Relaxed surfaces of Mn2TiSe6 (P-3m1)

Miller indices refer to the conventional cell with roughly a = 3.6 Å, c = 18.0 Å. A slab's termination, or an adsorbate's site, needn't be the most stable one. Unless it was free, the lattice is the bulk crystal's, which may come from another functional.

A (0001) slab (2 Mn, 6 Se and 1 Ti atoms, net moment 6 μB), relaxed in r2SCAN+rVV10 with the first 3 atoms held:
9
Lattice="3.5543 0 0 -1.7771 3.0781 0 0 0 29.2795" pbc="T T F"
Se 1.777 1.026 13.094
Mn 0 0 14.485
Se 0 2.052 15.876
Se 1.777 1.026 7.32
Mn 0 0 8.721
Se 0 2.052 10.113
Se 1.777 1.026 18.932
Ti 0 0 20.449
Se 0 2.052 21.97

A (0001) slab (2 Mn, 6 Se and 1 Ti atoms, net moment 6 μB), relaxed in r2SCAN+rVV10:
9
Lattice="3.5543 0 0 -1.7771 3.0781 0 0 0 29.3361" pbc="T T F"
Se 1.777 1.026 7.316
Mn 0 0 8.711
Se 0 2.052 10.1
Se 1.777 1.026 13.149
Ti 0 0 14.668
Se 0 2.052 16.187
Se 1.777 1.026 19.236
Mn 0 0 20.626
Se 0 2.052 22.02
